Relaxed structures from a DFT study of these cases:
- a 2-atom Ir cluster on β-Si3N4(0001) with 6.0 Si-H and 6.0 NH per nm²
- a single Ir adatom on β-Si3N4(0001) with 6.0 Si-H and 6.0 NH per nm²
- a 3-atom Ir cluster on β-Si3N4(0001) with 6.0 Si-H and 6.0 NH per nm²

They can include metastable forms and reference structures, such as a clean host or a free molecule. Learned potentials proposed many of the starting structures, and made any amorphous part.

A slab (H36IrN60Si45, net moment 1 μB), relaxed in r2SCAN+rVV10 with the first 60 atoms held:
142
Lattice="13.1581 0 0 -6.5791 11.3953 0 0 0 26.7" pbc="T T F"
H 10.907 0.976 2
H 6.859 1.36 2
H 1.971 1.461 2
H 4.328 4.775 2
H 0.28 5.159 2
H 8.55 5.26 2
H -2.251 8.573 2
H 6.859 8.957 2
H 1.971 9.058 2
H 4.547 1.866 2.36
H -0.658 2.726 2.36
H 9.269 3.005 2.36
H -2.032 5.664 2.36
H 5.922 6.525 2.36
H 2.69 6.803 2.36
H 4.547 9.463 2.36
H -0.657 10.323 2.36
H -3.889 10.601 2.36
N 8.772 0 3.197
Si 10.487 0.212 3.197
Si 7.731 1.379 3.197
Si 1.52 2.207 3.197
N -0.204 2.392 3.197
N 4.609 2.426 3.197
N 8.752 2.779 3.197
N 2.193 3.798 3.197
Si 3.908 4.011 3.197
Si 1.152 5.177 3.197
Si 8.099 6.006 3.197
N -1.97 6.225 3.197
N 6.376 6.19 3.197
N 2.173 6.577 3.197
N -4.386 7.597 3.197
Si -2.672 7.809 3.197
Si 7.731 8.975 3.197
Si 1.52 9.804 3.197
N -0.204 9.989 3.197
N 4.609 10.023 3.197
N -4.406 10.375 3.197
N 4.386 0 4.649
N 10.985 1.02 4.649
N 1.97 1.372 4.649
N 6.782 1.406 4.649
Si 5.059 1.591 4.649
Si -1.152 2.42 4.649
Si 9.251 3.586 4.649
N -2.193 3.798 4.649
N 4.406 4.818 4.649
N 0.203 5.205 4.649
N 8.549 5.171 4.649
Si -1.52 5.39 4.649
Si 5.427 6.218 4.649
Si 2.672 7.384 4.649
N 4.386 7.597 4.649
N -2.173 8.617 4.649
N 1.97 8.969 4.649
N 6.782 9.003 4.649
Si 5.059 9.188 4.649
Si -1.152 10.017 4.649
Si -3.908 11.183 4.649
N 8.776 0.001 6.115
Si 10.494 0.196 6.095
Si 7.742 1.387 6.093
Si 1.508 2.211 6.095
N -0.221 2.392 6.106
N 4.621 2.418 6.103
N 8.766 2.79 6.107
N 2.189 3.8 6.111
Si 3.907 4 6.094
Si 1.154 5.184 6.096
Si 8.084 6.01 6.098
N -1.967 6.212 6.102
N 6.355 6.19 6.104
N 2.175 6.591 6.102
N 8.767 7.596 6.109
Si -2.675 7.799 6.094
Si 7.743 8.988 6.096
Si 1.51 9.809 6.093
N -0.217 9.986 6.105
N 4.607 10.001 6.107
N -4.391 10.389 6.099
N 10.994 0.994 7.548
N 1.982 1.392 7.532
N 6.8 1.384 7.536
N 4.378 4.818 7.533
N 0.206 5.193 7.537
N 8.545 5.188 7.542
N -2.208 8.622 7.531
N 1.983 8.989 7.538
N 6.796 9.016 7.527
Si 5.083 1.596 7.566
Si -1.157 2.409 7.574
Si 9.239 3.608 7.573
Si -1.513 5.399 7.573
Si 5.415 6.196 7.571
Si 2.657 7.392 7.565
Si 5.095 9.165 7.559
Si -1.175 10.001 7.561
Si -3.905 11.202 7.56
N 4.395 0.01 7.662
N -2.194 3.799 7.685
N 4.378 7.593 7.68
N -2.012 6.305 8.945
N -4.405 10.33 8.936
Si 10.472 0.251 9.015
Si 7.708 1.342 9.008
Si 1.565 2.195 9.008
N -0.144 2.361 8.96
N 4.611 2.493 8.953
N 8.716 2.725 8.954
Si 3.898 4.052 9.012
Si 1.118 5.146 9.009
Si 8.12 6.013 9.014
N 6.412 6.155 8.963
N 2.117 6.541 8.956
Si -2.728 7.872 9.01
Si 1.524 9.786 9.002
N -0.168 9.959 8.956
N 4.582 10.014 9.03
Si 7.656 8.999 9.071
N 2.191 3.799 9.157
N 8.726 7.62 9.162
N 2.198 11.374 9.155
H 3.921 9.386 9.49
H 6 6.65 9.749
H 4.566 1.937 9.798
H -0.588 2.718 9.796
H 9.163 3.013 9.814
H -2.067 5.752 9.791
H 2.67 6.73 9.783
H -0.638 10.239 9.807
H -4 10.639 9.809
H 10.971 1.012 10.178
H 2.01 1.393 10.169
H 6.802 1.35 10.176
H 4.361 4.84 10.174
H 0.197 5.159 10.168
H 8.584 5.203 10.165
H -2.236 8.645 10.17
H 2.004 8.988 10.159
Ir 6.145 9.47 10.616
H 7.208 9.169 11.75

A slab (H36IrN60Si45, net moment 1 μB), relaxed in r2SCAN+rVV10 with the first 60 atoms held:
142
Lattice="13.1581 0 0 -6.5791 11.3953 0 0 0 26.7" pbc="T T F"
H 10.907 0.976 2
H 6.859 1.36 2
H 1.971 1.461 2
H 4.328 4.775 2
H 0.28 5.159 2
H 8.55 5.26 2
H -2.251 8.573 2
H 6.859 8.957 2
H 1.971 9.058 2
H 4.547 1.866 2.36
H -0.658 2.726 2.36
H 9.269 3.005 2.36
H -2.032 5.664 2.36
H 5.922 6.525 2.36
H 2.69 6.803 2.36
H 4.547 9.463 2.36
H -0.657 10.323 2.36
H -3.889 10.601 2.36
N 8.772 0 3.197
Si 10.487 0.212 3.197
Si 7.731 1.379 3.197
Si 1.52 2.207 3.197
N -0.204 2.392 3.197
N 4.609 2.426 3.197
N 8.752 2.779 3.197
N 2.193 3.798 3.197
Si 3.908 4.011 3.197
Si 1.152 5.177 3.197
Si 8.099 6.006 3.197
N -1.97 6.225 3.197
N 6.376 6.19 3.197
N 2.173 6.577 3.197
N -4.386 7.597 3.197
Si -2.672 7.809 3.197
Si 7.731 8.975 3.197
Si 1.52 9.804 3.197
N -0.204 9.989 3.197
N 4.609 10.023 3.197
N -4.406 10.375 3.197
N 4.386 0 4.649
N 10.985 1.02 4.649
N 1.97 1.372 4.649
N 6.782 1.406 4.649
Si 5.059 1.591 4.649
Si -1.152 2.42 4.649
Si 9.251 3.586 4.649
N -2.193 3.798 4.649
N 4.406 4.818 4.649
N 0.203 5.205 4.649
N 8.549 5.171 4.649
Si -1.52 5.39 4.649
Si 5.427 6.218 4.649
Si 2.672 7.384 4.649
N 4.386 7.597 4.649
N -2.173 8.617 4.649
N 1.97 8.969 4.649
N 6.782 9.003 4.649
Si 5.059 9.188 4.649
Si -1.152 10.017 4.649
Si -3.908 11.183 4.649
Si 10.483 0.202 6.094
Si 7.743 1.391 6.096
Si 1.51 2.213 6.093
N -0.216 2.389 6.105
N 4.606 2.404 6.107
N 8.768 2.792 6.099
N 2.197 3.8 6.114
Si 3.914 3.994 6.095
Si 1.163 5.186 6.093
Si 8.088 6.01 6.094
N -1.958 6.216 6.103
N 6.359 6.191 6.106
N 2.188 6.588 6.107
N 8.768 7.598 6.112
Si -2.672 7.799 6.094
Si 7.733 8.982 6.096
Si 1.504 9.808 6.097
N -0.223 9.988 6.103
N 4.612 10.01 6.102
N -4.404 10.389 6.102
N 2.188 11.394 6.11
N 10.95 1.026 7.53
N 1.984 1.392 7.538
N 6.796 1.42 7.526
N 4.415 4.792 7.548
N 0.221 5.182 7.535
N 8.561 5.19 7.532
N -2.2 8.616 7.533
N 1.964 8.985 7.542
N 6.785 8.992 7.537
Si 5.096 1.568 7.558
Si -1.175 2.405 7.561
Si 9.254 3.605 7.56
Si -1.495 5.394 7.566
Si 5.422 6.207 7.574
Si 2.66 7.406 7.574
Si 5.066 9.197 7.573
Si -1.163 9.994 7.571
Si -3.922 11.191 7.565
N -2.183 3.809 7.661
N 4.385 7.597 7.685
N -2.2 11.392 7.678
N 8.754 2.733 8.935
N 4.566 10.103 8.945
Si 10.429 0.275 9.01
Si 1.524 2.188 9.002
N -0.167 2.362 8.956
N 4.585 2.417 9.031
Si 3.893 4.05 9.015
Si 1.129 5.139 9.007
Si 8.145 5.994 9.008
N 6.436 6.16 8.959
N -1.968 6.291 8.953
N 2.137 6.523 8.954
Si -2.681 7.851 9.012
Si 7.698 8.944 9.009
Si 1.539 9.811 9.014
N -0.168 9.958 8.963
N -4.46 10.339 8.955
Si 7.656 1.404 9.071
N 8.725 0.024 9.163
N 2.199 3.776 9.154
N -4.387 7.598 9.156
H 3.927 1.788 9.496
H -0.573 10.48 9.735
H -0.638 2.638 9.807
H 9.151 3.048 9.81
H -2.013 5.735 9.797
H 5.992 6.518 9.795
H 2.582 6.813 9.815
H 4.509 9.55 9.791
H -3.904 10.525 9.781
H 10.922 1.048 10.17
H 2.004 1.39 10.159
H 4.392 4.812 10.178
H 0.224 5.148 10.176
H 8.59 5.192 10.168
H -2.217 8.638 10.174
H 2.005 9.001 10.164
H 6.776 8.958 10.167
Ir 6.138 1.865 10.614
H 7.212 1.599 11.748

A slab (H36IrN60Si45, net moment 1 μB), relaxed in PBEsol with the first 60 atoms held:
142
Lattice="13.1581 0 0 -6.5791 11.3953 0 0 0 26.7" pbc="T T F"
H 10.907 0.976 2
H 6.859 1.36 2
H 1.971 1.461 2
H 4.328 4.775 2
H 0.28 5.159 2
H 8.55 5.26 2
H -2.251 8.573 2
H 6.859 8.957 2
H 1.971 9.058 2
H 4.547 1.866 2.36
H -0.658 2.726 2.36
H 9.269 3.005 2.36
H -2.032 5.664 2.36
H 5.922 6.525 2.36
H 2.69 6.803 2.36
H 4.547 9.463 2.36
H -0.657 10.323 2.36
H -3.889 10.601 2.36
N 8.772 0 3.197
Si 10.487 0.212 3.197
Si 7.731 1.379 3.197
Si 1.52 2.207 3.197
N -0.204 2.392 3.197
N 4.609 2.426 3.197
N 8.752 2.779 3.197
N 2.193 3.798 3.197
Si 3.908 4.011 3.197
Si 1.152 5.177 3.197
Si 8.099 6.006 3.197
N -1.97 6.225 3.197
N 6.376 6.19 3.197
N 2.173 6.577 3.197
N -4.386 7.597 3.197
Si -2.672 7.809 3.197
Si 7.731 8.975 3.197
Si 1.52 9.804 3.197
N -0.204 9.989 3.197
N 4.609 10.023 3.197
N -4.406 10.375 3.197
N 4.386 0 4.649
N 10.985 1.02 4.649
N 1.97 1.372 4.649
N 6.782 1.406 4.649
Si 5.059 1.591 4.649
Si -1.152 2.42 4.649
Si 9.251 3.586 4.649
N -2.193 3.798 4.649
N 4.406 4.818 4.649
N 0.203 5.205 4.649
N 8.549 5.171 4.649
Si -1.52 5.39 4.649
Si 5.427 6.218 4.649
Si 2.672 7.384 4.649
N 4.386 7.597 4.649
N -2.173 8.617 4.649
N 1.97 8.969 4.649
N 6.782 9.003 4.649
Si 5.059 9.188 4.649
Si -1.152 10.017 4.649
Si -3.908 11.183 4.649
N 8.777 0.002 6.127
Si 10.495 0.201 6.103
Si 7.738 1.384 6.1
Si 1.513 2.209 6.101
N -0.218 2.395 6.11
N 4.618 2.419 6.108
N 8.768 2.786 6.112
N 2.19 3.8 6.124
Si 3.908 4.006 6.101
Si 1.15 5.181 6.104
Si 8.087 6.006 6.104
N -1.971 6.212 6.107
N 6.357 6.193 6.109
N 2.176 6.587 6.107
N 8.768 7.595 6.121
Si -2.675 7.804 6.1
Si 7.739 8.984 6.103
Si 1.516 9.807 6.099
N -0.214 9.989 6.11
N 4.605 10.001 6.114
N -4.39 10.386 6.105
N 1.982 1.385 7.543
N 6.794 1.385 7.545
N 4.386 4.822 7.544
N 0.2 5.196 7.547
N -2.204 8.627 7.54
N 1.984 8.983 7.547
N 6.793 9.017 7.538
N 11.001 0.999 7.558
Si 5.074 1.602 7.579
Si -1.147 2.415 7.586
Si 9.239 3.596 7.586
N 8.543 5.18 7.552
Si -1.523 5.404 7.586
Si 5.426 6.203 7.586
Si 2.657 7.381 7.578
Si 5.089 9.172 7.578
Si -1.165 10.007 7.573
Si -3.906 11.191 7.573
N 4.394 0.01 7.684
N -2.195 3.799 7.706
N 4.378 7.594 7.701
Si 10.474 0.267 9.034
Si 7.697 1.334 9.025
Si 1.577 2.191 9.027
N -0.137 2.369 8.981
N 4.604 2.496 8.975
N 8.719 2.716 8.975
Si 3.9 4.067 9.032
Si 1.106 5.14 9.027
Si 8.13 6.005 9.032
N 6.416 6.165 8.989
N -2.019 6.308 8.967
N 2.117 6.535 8.978
Si -2.728 7.885 9.027
Si 1.533 9.778 9.018
N -0.164 9.962 8.979
N -4.406 10.322 8.96
Si 7.644 8.99 9.09
N 4.571 10.015 9.06
N 2.193 3.801 9.192
N 8.727 7.619 9.193
N 2.198 11.372 9.187
H 3.871 9.388 9.488
H 4.54 1.925 9.82
H -0.582 2.759 9.814
H 9.18 3.004 9.838
H -2.099 5.739 9.811
H 2.703 6.703 9.799
H 6.026 6.735 9.75
H -0.639 10.263 9.831
H -3.98 10.624 9.838
H 10.989 1.042 10.197
H 6.77 1.348 10.194
H 2.03 1.367 10.187
H 4.379 4.871 10.192
H 0.163 5.157 10.184
H 8.604 5.175 10.181
H -2.222 8.674 10.188
H 2.03 8.959 10.171
Ir 6.118 9.477 10.601
H 7.173 9.14 11.745

A slab (H36IrN60Si45, net moment 1 μB), relaxed in rev-vdW-DF2 with the first 60 atoms held:
142
Lattice="13.1581 0 0 -6.5791 11.3953 0 0 0 26.7" pbc="T T F"
H 10.907 0.976 2
H 6.859 1.36 2
H 1.971 1.461 2
H 4.328 4.775 2
H 0.28 5.159 2
H 8.55 5.26 2
H -2.251 8.573 2
H 6.859 8.957 2
H 1.971 9.058 2
H 4.547 1.866 2.36
H -0.658 2.726 2.36
H 9.269 3.005 2.36
H -2.032 5.664 2.36
H 5.922 6.525 2.36
H 2.69 6.803 2.36
H 4.547 9.463 2.36
H -0.657 10.323 2.36
H -3.889 10.601 2.36
N 8.772 0 3.197
Si 10.487 0.212 3.197
Si 7.731 1.379 3.197
Si 1.52 2.207 3.197
N -0.204 2.392 3.197
N 4.609 2.426 3.197
N 8.752 2.779 3.197
N 2.193 3.798 3.197
Si 3.908 4.011 3.197
Si 1.152 5.177 3.197
Si 8.099 6.006 3.197
N -1.97 6.225 3.197
N 6.376 6.19 3.197
N 2.173 6.577 3.197
N -4.386 7.597 3.197
Si -2.672 7.809 3.197
Si 7.731 8.975 3.197
Si 1.52 9.804 3.197
N -0.204 9.989 3.197
N 4.609 10.023 3.197
N -4.406 10.375 3.197
N 4.386 0 4.649
N 10.985 1.02 4.649
N 1.97 1.372 4.649
N 6.782 1.406 4.649
Si 5.059 1.591 4.649
Si -1.152 2.42 4.649
Si 9.251 3.586 4.649
N -2.193 3.798 4.649
N 4.406 4.818 4.649
N 0.203 5.205 4.649
N 8.549 5.171 4.649
Si -1.52 5.39 4.649
Si 5.427 6.218 4.649
Si 2.672 7.384 4.649
N 4.386 7.597 4.649
N -2.173 8.617 4.649
N 1.97 8.969 4.649
N 6.782 9.003 4.649
Si 5.059 9.188 4.649
Si -1.152 10.017 4.649
Si -3.908 11.183 4.649
N 8.777 0.001 6.131
Si 10.497 0.201 6.109
Si 7.737 1.386 6.107
Si 1.512 2.207 6.109
N -0.221 2.393 6.116
N 4.621 2.418 6.114
N 8.768 2.789 6.118
N 2.189 3.8 6.127
Si 3.909 4.006 6.108
Si 1.149 5.183 6.111
Si 8.087 6.005 6.112
N -1.968 6.211 6.113
N 6.356 6.191 6.115
N 2.175 6.59 6.112
N 8.767 7.596 6.126
Si -2.673 7.804 6.108
Si 7.737 8.987 6.11
Si 1.514 9.805 6.107
N -0.216 9.986 6.116
N 4.607 10 6.118
N -4.391 10.389 6.11
N 11 0.991 7.573
N 1.978 1.389 7.558
N 6.8 1.387 7.561
Si 5.079 1.602 7.589
Si -1.149 2.41 7.596
Si 9.237 3.599 7.596
N 4.382 4.817 7.559
N 0.206 5.196 7.563
N 8.541 5.184 7.567
Si -1.518 5.403 7.596
Si 5.423 6.199 7.594
Si 2.655 7.385 7.588
N -2.204 8.62 7.556
N 1.981 8.986 7.563
N 6.796 9.021 7.554
Si 5.09 9.172 7.584
Si -1.167 10.003 7.583
Si -3.907 11.195 7.582
N 4.395 0.011 7.685
N 10.964 3.798 7.708
N 4.378 7.594 7.702
Si 7.7 1.339 9.048
Si 1.571 2.188 9.05
N -0.144 2.363 8.999
N 4.611 2.491 8.992
N 8.72 2.723 8.992
N 6.409 6.157 9.003
N -2.011 6.302 8.984
N 2.119 6.542 8.995
Si 1.528 9.776 9.043
N -0.169 9.961 8.995
N -4.4 10.328 8.975
Si 10.479 0.26 9.057
Si 3.904 4.062 9.054
Si 1.109 5.146 9.05
Si 8.123 6.002 9.055
Si -2.722 7.879 9.05
Si 7.651 8.997 9.109
N 4.587 10.011 9.075
N 2.193 3.8 9.203
N 8.728 7.617 9.207
N 2.199 11.371 9.2
H 3.917 9.378 9.535
H 4.561 1.922 9.838
H -0.596 2.733 9.836
H -2.073 5.735 9.832
H 2.688 6.73 9.822
H 5.995 6.681 9.782
H -0.648 10.252 9.848
H 9.18 3.015 9.855
H -3.979 10.641 9.85
H 10.982 1.034 10.22
H 6.784 1.35 10.219
H 2.022 1.375 10.212
H 4.375 4.857 10.217
H 0.177 5.161 10.21
H 8.591 5.184 10.209
H -2.225 8.659 10.214
H 2.013 8.967 10.201
Ir 6.14 9.448 10.669
H 7.226 9.185 11.811

A slab (H36Ir2N60Si45), relaxed in r2SCAN+rVV10 with the first 60 atoms held:
143
Lattice="13.1581 0 0 -6.5791 11.3953 0 0 0 26.7" pbc="T T F"
H 10.907 0.976 2
H 6.859 1.36 2
H 1.971 1.461 2
H 4.328 4.775 2
H 0.28 5.159 2
H 8.55 5.26 2
H -2.251 8.573 2
H 6.859 8.957 2
H 1.971 9.058 2
H 4.547 1.866 2.36
H -0.658 2.726 2.36
H 9.269 3.005 2.36
H -2.032 5.664 2.36
H 5.922 6.525 2.36
H 2.69 6.803 2.36
H 4.547 9.463 2.36
H -0.657 10.323 2.36
H -3.889 10.601 2.36
N 8.772 0 3.197
Si 10.487 0.212 3.197
Si 7.731 1.379 3.197
Si 1.52 2.207 3.197
N -0.204 2.392 3.197
N 4.609 2.426 3.197
N 8.752 2.779 3.197
N 2.193 3.798 3.197
Si 3.908 4.011 3.197
Si 1.152 5.177 3.197
Si 8.099 6.006 3.197
N -1.97 6.225 3.197
N 6.376 6.19 3.197
N 2.173 6.577 3.197
N -4.386 7.597 3.197
Si -2.672 7.809 3.197
Si 7.731 8.975 3.197
Si 1.52 9.804 3.197
N -0.204 9.989 3.197
N 4.609 10.023 3.197
N -4.406 10.375 3.197
N 4.386 0 4.649
N 10.985 1.02 4.649
N 1.97 1.372 4.649
N 6.782 1.406 4.649
Si 5.059 1.591 4.649
Si -1.152 2.42 4.649
Si 9.251 3.586 4.649
N -2.193 3.798 4.649
N 4.406 4.818 4.649
N 0.203 5.205 4.649
N 8.549 5.171 4.649
Si -1.52 5.39 4.649
Si 5.427 6.218 4.649
Si 2.672 7.384 4.649
N 4.386 7.597 4.649
N -2.173 8.617 4.649
N 1.97 8.969 4.649
N 6.782 9.003 4.649
Si 5.059 9.188 4.649
Si -1.152 10.017 4.649
Si -3.908 11.183 4.649
N 8.766 -0.001 6.115
Si 10.483 0.202 6.092
Si 7.749 1.395 6.095
Si 1.518 2.203 6.097
N -0.209 2.374 6.101
N 4.611 2.403 6.113
N 8.786 2.782 6.093
N 2.199 3.793 6.115
Si 3.914 3.995 6.094
Si 1.167 5.182 6.09
Si 8.078 6.006 6.103
N -1.951 6.216 6.103
N 6.352 6.2 6.099
N 2.173 6.595 6.105
N 8.769 7.592 6.114
Si -2.673 7.796 6.098
Si 7.733 8.975 6.098
Si 1.497 9.81 6.099
N -0.232 9.992 6.114
N 4.616 10.016 6.101
N -4.401 10.383 6.101
N 10.952 1.021 7.538
N 1.989 1.376 7.546
N 6.812 1.448 7.539
Si 9.287 3.636 7.527
N 4.406 4.801 7.541
N 0.236 5.178 7.535
N 8.518 5.16 7.528
N 6.781 8.97 7.533
Si 5.102 1.571 7.562
Si -1.157 2.396 7.554
N -2.155 3.808 7.632
Si -1.475 5.397 7.563
Si 5.397 6.233 7.553
Si 2.637 7.419 7.571
N 4.351 7.61 7.643
N -2.206 8.597 7.55
N 1.951 9.005 7.554
Si 5.068 9.185 7.562
Si -1.175 9.981 7.586
Si -3.927 11.164 7.579
N -2.2 11.394 7.7
N 6.382 6.271 8.927
N 4.56 10.076 8.946
N -4.455 10.256 8.941
Si 10.448 0.242 9.008
Si 1.535 2.18 9.006
N -0.159 2.359 8.957
N 4.641 2.453 9.049
N 8.91 2.753 8.972
Si 3.892 4.07 9.011
Si 1.134 5.138 9.011
N -1.942 6.266 8.961
N 2.133 6.529 8.956
Si -2.711 7.799 9.022
Si 7.689 8.847 9.016
Si 1.533 9.838 9.025
N -0.171 9.974 8.974
Si 7.685 1.467 9.072
Si 8.052 5.856 9.095
N 8.726 0.061 9.192
N 2.205 3.771 9.154
N 8.756 7.487 9.185
H 9.775 2.509 9.445
H 4.042 1.82 9.586
H -0.612 2.703 9.794
H -2.074 5.673 9.772
H 5.892 6.318 9.81
H 2.581 6.822 9.814
H 4.545 9.527 9.796
H -0.624 10.335 9.805
H -3.926 10.456 9.781
H 10.943 1.036 10.16
H 2.014 1.376 10.159
H 4.376 4.836 10.178
H 0.23 5.134 10.178
H -2.246 8.607 10.172
H 6.772 8.926 10.171
H 2 9.035 10.178
Ir 6.353 2.552 10.475
Ir 8.177 4.171 10.608
H 7.385 2.347 11.684
H 7.654 5.125 11.761

A slab (H36Ir2N60Si45), relaxed in PBEsol with the first 60 atoms held:
143
Lattice="13.1581 0 0 -6.5791 11.3953 0 0 0 26.7" pbc="T T F"
H 10.907 0.976 2
H 6.859 1.36 2
H 1.971 1.461 2
H 4.328 4.775 2
H 0.28 5.159 2
H 8.55 5.26 2
H -2.251 8.573 2
H 6.859 8.957 2
H 1.971 9.058 2
H 4.547 1.866 2.36
H -0.658 2.726 2.36
H 9.269 3.005 2.36
H -2.032 5.664 2.36
H 5.922 6.525 2.36
H 2.69 6.803 2.36
H 4.547 9.463 2.36
H -0.657 10.323 2.36
H -3.889 10.601 2.36
N 8.772 0 3.197
Si 10.487 0.212 3.197
Si 7.731 1.379 3.197
Si 1.52 2.207 3.197
N -0.204 2.392 3.197
N 4.609 2.426 3.197
N 8.752 2.779 3.197
N 2.193 3.798 3.197
Si 3.908 4.011 3.197
Si 1.152 5.177 3.197
Si 8.099 6.006 3.197
N -1.97 6.225 3.197
N 6.376 6.19 3.197
N 2.173 6.577 3.197
N -4.386 7.597 3.197
Si -2.672 7.809 3.197
Si 7.731 8.975 3.197
Si 1.52 9.804 3.197
N -0.204 9.989 3.197
N 4.609 10.023 3.197
N -4.406 10.375 3.197
N 4.386 0 4.649
N 10.985 1.02 4.649
N 1.97 1.372 4.649
N 6.782 1.406 4.649
Si 5.059 1.591 4.649
Si -1.152 2.42 4.649
Si 9.251 3.586 4.649
N -2.193 3.798 4.649
N 4.406 4.818 4.649
N 0.203 5.205 4.649
N 8.549 5.171 4.649
Si -1.52 5.39 4.649
Si 5.427 6.218 4.649
Si 2.672 7.384 4.649
N 4.386 7.597 4.649
N -2.173 8.617 4.649
N 1.97 8.969 4.649
N 6.782 9.003 4.649
Si 5.059 9.188 4.649
Si -1.152 10.017 4.649
Si -3.908 11.183 4.649
Si 10.482 0.209 6.098
Si 7.745 1.393 6.101
Si 1.523 2.199 6.105
N -0.206 2.375 6.106
N 4.606 2.403 6.119
N 8.789 2.779 6.101
N 2.199 3.792 6.127
Si 3.915 4 6.102
Si 1.162 5.179 6.097
Si 8.083 6.003 6.11
N -1.953 6.217 6.108
N 6.354 6.204 6.104
N 2.173 6.592 6.111
N 8.769 7.592 6.125
Si -2.673 7.801 6.105
Si 7.728 8.972 6.106
Si 1.5 9.807 6.105
N -0.23 9.994 6.119
N 4.612 10.018 6.105
N -4.4 10.379 6.105
N 2.187 11.394 6.125
N 10.951 1.028 7.548
N 6.806 1.446 7.548
Si 9.286 3.63 7.544
N 0.232 5.179 7.545
N 8.518 5.157 7.541
N 6.773 8.971 7.543
N 1.993 1.367 7.557
Si 5.093 1.572 7.574
Si -1.147 2.402 7.567
N 4.413 4.806 7.552
Si -1.483 5.404 7.576
Si 5.406 6.242 7.566
Si 2.634 7.41 7.584
N -2.199 8.598 7.561
N 1.948 9.001 7.566
Si 5.057 9.193 7.575
Si -1.165 9.984 7.6
Si -3.927 11.146 7.593
N -2.154 3.808 7.654
N 4.348 7.613 7.66
N -2.201 11.39 7.723
Si 10.443 0.259 9.025
Si 1.547 2.171 9.023
N -0.153 2.359 8.981
N 8.909 2.76 9.01
Si 3.896 4.085 9.03
Si 1.125 5.13 9.029
N -1.941 6.269 8.986
N 6.388 6.293 8.951
N 2.137 6.519 8.978
Si -2.712 7.81 9.04
Si 7.674 8.826 9.034
Si 1.543 9.838 9.043
N -0.167 9.977 8.999
N 4.547 10.082 8.967
N -4.454 10.236 8.96
Si 7.668 1.475 9.089
N 4.638 2.453 9.076
Si 8.057 5.838 9.12
N 8.72 0.071 9.227
N 2.207 3.768 9.186
N 8.757 7.476 9.219
H 9.79 2.48 9.462
H 4.01 1.818 9.604
H -0.605 2.74 9.814
H -2.118 5.654 9.784
H 5.884 6.302 9.839
H 2.586 6.825 9.842
H 4.519 9.519 9.818
H -3.892 10.414 9.796
H -0.618 10.388 9.819
H 10.951 1.078 10.172
H 2.046 1.346 10.172
H 4.397 4.856 10.204
H 0.201 5.129 10.198
H -2.237 8.637 10.189
H 6.74 8.923 10.19
H 2.022 9.017 10.196
Ir 6.324 2.594 10.448
Ir 8.177 4.155 10.62
H 7.357 2.433 11.681
H 7.666 5.111 11.79
